Relaxed structures from a DFT study of a vacancy of Si in SiC (P63mc); 4H polytype, on the hexagonal site of Si

They can include metastable forms, forms that only their symmetry keeps from distorting, and reference structures, such as a clean host or a free molecule. Many lattices were held, and may come from another functional. Learned potentials proposed many of the starting structures, and made any amorphous part.

A supercell with the defect (80 C and 79 Si atoms, charge -1, net moment 3 μB), relaxed in HSE06:
159
Lattice="-6.1558 10.6622 0 7.6948 -2.6655 -10.0772 -12.3116 -5.3311 0" pbc="T T T"
Si -6.151 -5.328 -10.074
Si -3.08 -5.328 -10.076
Si -7.69 -2.664 -10.075
Si -4.617 -2.657 -10.068
Si -1.544 -2.663 -10.074
Si -9.23 0.001 -10.075
Si -6.148 -0.005 -10.069
Si -3.086 -0.005 -10.072
Si -0.004 0.001 -10.075
Si -7.693 2.661 -10.076
Si -4.617 2.659 -10.074
Si -1.54 2.661 -10.074
C -6.163 -5.337 -8.185
C -3.071 -5.334 -8.186
C -4.618 -2.812 -8.238
C -7.699 -2.668 -8.188
C -1.534 -2.667 -8.185
C 1.541 -2.665 -8.188
C 4.616 -2.669 -8.188
C -9.246 -0.003 -8.185
C 0.011 -0.003 -8.185
C 3.081 -0.001 -8.188
C -6.285 0.073 -8.238
C -2.943 0.078 -8.239
C -10.771 2.667 -8.187
C -7.695 2.673 -8.186
C -4.617 2.671 -8.185
C -1.537 2.677 -8.185
C 1.536 2.665 -8.187
C -6.153 5.333 -8.188
C -3.08 5.333 -8.188
C -0.002 5.334 -8.189
Si -4.616 -6.214 -7.561
Si -0.002 -3.553 -7.559
Si -6.154 -3.541 -7.555
Si -3.082 -3.536 -7.553
Si -7.684 -0.893 -7.556
Si -1.549 -0.895 -7.553
Si 1.543 -0.888 -7.559
Si 4.617 -0.891 -7.559
Si -9.23 1.774 -7.561
Si -6.144 1.766 -7.553
Si -3.089 1.771 -7.554
Si -0.005 1.774 -7.56
Si 3.079 1.778 -7.56
Si -7.694 4.443 -7.558
Si -4.618 4.441 -7.559
Si -1.54 4.445 -7.559
Si 1.534 4.443 -7.56
Si -3.079 7.107 -7.56
Si 0.001 7.11 -7.56
C -7.697 -6.222 -5.663
C -9.235 -3.554 -5.664
C -6.162 -3.559 -5.66
C -3.075 -3.557 -5.661
C -10.777 -0.889 -5.663
C -7.703 -0.89 -5.661
C -1.533 -0.89 -5.66
C 1.541 -0.889 -5.662
C -12.313 1.778 -5.664
C -9.235 1.777 -5.663
C -6.158 1.782 -5.661
C -3.078 1.783 -5.661
C -0.002 1.777 -5.662
C -10.774 4.443 -5.663
C -7.695 4.443 -5.661
C -4.619 4.443 -5.662
C -1.541 4.445 -5.663
C -6.157 7.108 -5.662
C -3.079 7.107 -5.663
C -4.618 -0.888 -5.503
Si -4.618 -2.665 -5.057
Si -6.157 0 -5.057
Si -3.078 0.001 -5.057
Si -6.156 -5.329 -5.041
Si -7.693 -2.663 -5.04
Si -1.542 -2.663 -5.04
Si -9.234 -0.001 -5.042
Si 0 0 -5.041
Si 3.079 0.001 -5.041
Si -10.772 2.667 -5.041
Si -7.693 2.666 -5.042
Si -4.618 2.663 -5.04
Si -1.542 2.666 -5.042
Si 1.539 2.666 -5.042
Si -9.233 5.335 -5.042
Si -6.157 5.332 -5.04
Si -3.079 5.331 -5.04
Si -0.001 5.333 -5.04
Si -4.618 7.997 -5.041
Si -1.539 7.997 -5.041
C -9.233 -5.33 -3.152
C -10.771 -2.666 -3.153
C -12.312 0 -3.152
C -9.236 0 -3.15
C -13.852 2.665 -3.153
C -10.773 2.666 -3.152
C -7.695 2.665 -3.151
C -1.538 2.666 -3.152
C -9.234 5.331 -3.151
C -3.079 5.331 -3.15
C -4.618 7.995 -3.152
C -7.695 -2.666 -3.148
C -4.617 -2.675 -3.145
C -6.164 0.004 -3.146
C -3.07 0.004 -3.145
C 0.003 0.001 -3.149
C -4.617 2.666 -3.148
C -12.312 5.329 -3.15
C -6.156 5.33 -3.149
C -7.694 7.996 -3.149
Si -10.77 -4.442 -2.519
Si -7.693 -4.443 -2.519
Si -12.31 -1.778 -2.522
Si -9.232 -1.776 -2.519
Si -6.152 -1.775 -2.525
Si -3.08 -1.775 -2.525
Si -13.85 0.889 -2.518
Si -10.773 0.889 -2.518
Si -7.696 0.89 -2.517
Si -4.616 0.885 -2.525
Si -1.536 0.89 -2.517
Si -15.39 3.555 -2.522
Si -12.311 3.553 -2.518
Si -9.231 3.555 -2.521
Si -6.156 3.553 -2.519
Si -3.076 3.553 -2.519
Si -10.772 6.217 -2.517
Si -7.696 6.22 -2.519
Si -4.616 6.22 -2.519
Si -6.155 8.886 -2.519
C -10.769 -4.441 -0.623
C -12.31 -1.78 -0.636
C -9.232 -1.776 -0.623
C -6.155 -1.777 -0.624
C -13.85 0.889 -0.628
C -10.772 0.889 -0.628
C -7.696 0.89 -0.62
C -4.615 0.889 -0.624
C -1.535 0.89 -0.621
C -15.392 3.556 -0.636
C -12.311 3.553 -0.628
C -9.23 3.556 -0.635
C -6.155 3.553 -0.623
C -3.075 3.555 -0.623
C -13.848 6.219 -0.623
C -10.772 6.216 -0.62
C -7.694 6.22 -0.623
C -4.615 6.22 -0.623
C -9.233 8.885 -0.624
C -6.154 8.886 -0.623
Si -12.309 -5.33 0
Si -7.695 -2.666 -0.001
Si -6.157 0 -0.002
Si -3.077 -0.001 -0.003
Si -4.615 2.665 -0.001
Si -6.156 5.33 -0.001
Si -10.774 7.994 -0.003
Si -7.695 7.997 -0.002

A supercell with the defect (80 C and 79 Si atoms, charge -1, net moment 1 μB), relaxed in HSE06:
159
Lattice="-6.1558 10.6622 0 7.6948 -2.6655 -10.0772 -12.3116 -5.3311 0" pbc="T T T"
Si -6.151 -5.327 -10.073
Si -3.081 -5.327 -10.075
Si -7.69 -2.664 -10.074
Si -4.621 -2.656 -10.059
Si -1.544 -2.663 -10.074
Si -9.229 0.001 -10.074
Si -6.149 -0.01 -10.058
Si -7.693 2.66 -10.075
Si -4.617 2.659 -10.075
C -2.886 0.111 -8.264
C -6.165 -5.339 -8.184
C -3.071 -5.333 -8.185
C -4.622 -2.799 -8.229
C -7.7 -2.668 -8.187
C -1.535 -2.667 -8.185
C 1.54 -2.666 -8.188
C 4.615 -2.669 -8.188
C -9.247 -0.004 -8.185
C 0.019 0 -8.186
C 3.082 -0.001 -8.188
C -6.272 0.062 -8.228
C -10.771 2.668 -8.187
C -7.694 2.672 -8.185
C -4.617 2.669 -8.185
C -1.53 2.682 -8.186
C 1.538 2.666 -8.188
C -6.154 5.333 -8.187
C -3.08 5.332 -8.188
C -0.002 5.337 -8.189
Si -4.617 -6.213 -7.561
Si -0.002 -3.555 -7.559
Si -6.15 -3.538 -7.556
Si -3.09 -3.532 -7.552
Si -7.679 -0.89 -7.557
Si -1.528 -0.899 -7.551
Si 1.548 -0.889 -7.559
Si 4.618 -0.892 -7.559
Si -9.23 1.773 -7.561
Si -6.144 1.756 -7.552
Si -3.083 1.793 -7.552
Si -0.001 1.777 -7.559
Si 3.081 1.779 -7.56
Si -7.695 4.442 -7.558
Si -4.62 4.441 -7.558
Si 1.535 4.444 -7.56
Si -1.538 4.451 -7.559
Si -3.079 7.106 -7.56
Si 0.001 7.112 -7.56
C -7.697 -6.222 -5.663
C -9.236 -3.555 -5.664
C -6.163 -3.56 -5.66
C -3.076 -3.557 -5.66
C -10.778 -0.889 -5.663
C -7.704 -0.891 -5.661
C -1.534 -0.89 -5.661
C 1.54 -0.889 -5.662
C -12.313 1.778 -5.664
C -9.235 1.777 -5.663
C -6.158 1.781 -5.66
C -3.079 1.783 -5.662
C -0.002 1.777 -5.662
C -10.774 4.443 -5.663
C -7.696 4.443 -5.661
C -4.619 4.443 -5.662
C -1.541 4.445 -5.663
C -6.157 7.108 -5.662
C -3.08 7.107 -5.663
C -4.621 -0.89 -5.513
Si -4.621 -2.662 -5.059
Si -6.156 -0.003 -5.06
Si -3.082 -0.001 -5.058
Si -6.157 -5.329 -5.041
Si -7.693 -2.663 -5.041
Si -1.543 -2.665 -5.04
Si -9.233 -0.001 -5.042
Si 0 0 -5.04
Si 3.079 0.002 -5.04
Si -10.771 2.668 -5.042
Si -7.692 2.665 -5.043
Si -4.62 2.663 -5.039
Si -1.541 2.667 -5.041
Si 1.539 2.666 -5.041
Si -9.234 5.335 -5.043
Si -6.157 5.331 -5.04
Si -3.08 5.331 -5.039
Si -0.001 5.333 -5.04
Si -4.618 7.997 -5.04
Si -1.54 7.997 -5.04
C -9.233 -5.331 -3.152
C -10.772 -2.666 -3.152
C -12.313 0 -3.152
C -13.852 2.664 -3.152
C -10.773 2.665 -3.152
C -7.694 2.665 -3.152
C -1.539 2.666 -3.152
C -9.234 5.332 -3.152
C -3.079 5.33 -3.15
C -4.618 7.995 -3.152
C -7.696 -2.667 -3.148
C -4.618 -2.676 -3.145
C -9.237 0 -3.15
C -6.165 0.004 -3.145
C -3.071 0.003 -3.147
C 0.002 0.001 -3.149
C -4.617 2.665 -3.149
C -12.313 5.328 -3.149
C -6.156 5.33 -3.149
C -7.694 7.997 -3.149
Si -10.77 -4.442 -2.518
Si -7.693 -4.443 -2.519
Si -12.311 -1.778 -2.521
Si -9.233 -1.776 -2.519
Si -6.153 -1.776 -2.525
Si -3.082 -1.776 -2.526
Si -13.85 0.888 -2.516
Si -10.774 0.888 -2.519
Si -7.697 0.889 -2.518
Si -4.618 0.884 -2.526
Si -1.537 0.89 -2.517
Si -15.39 3.555 -2.52
Si -12.313 3.553 -2.519
Si -9.229 3.556 -2.527
Si -6.155 3.553 -2.52
Si -3.076 3.553 -2.519
Si -10.772 6.217 -2.518
Si -7.695 6.22 -2.521
Si -4.616 6.22 -2.518
Si -6.155 8.886 -2.519
C -10.769 -4.441 -0.622
C -12.31 -1.779 -0.634
C -9.232 -1.775 -0.622
C -6.155 -1.777 -0.624
C -13.851 0.888 -0.628
C -10.773 0.889 -0.626
C -7.696 0.89 -0.619
C -4.616 0.888 -0.624
C -1.536 0.89 -0.621
C -15.39 3.555 -0.634
C -12.312 3.552 -0.626
C -9.223 3.56 -0.638
C -6.153 3.554 -0.623
C -3.075 3.554 -0.623
C -13.848 6.219 -0.622
C -10.772 6.216 -0.62
C -7.693 6.222 -0.624
C -4.615 6.22 -0.623
C -9.233 8.885 -0.625
C -6.154 8.886 -0.623
Si -12.308 -5.33 0
Si -7.695 -2.667 -0.001
Si -6.157 0 -0.003
Si -3.077 0 -0.003
Si -10.775 2.664 -0.017
Si -7.695 2.666 0
Si -4.613 2.665 -0.002
Si -9.233 5.33 0
Si -6.154 5.331 -0.001
Si -10.774 7.994 -0.003
Si -7.694 7.998 -0.003
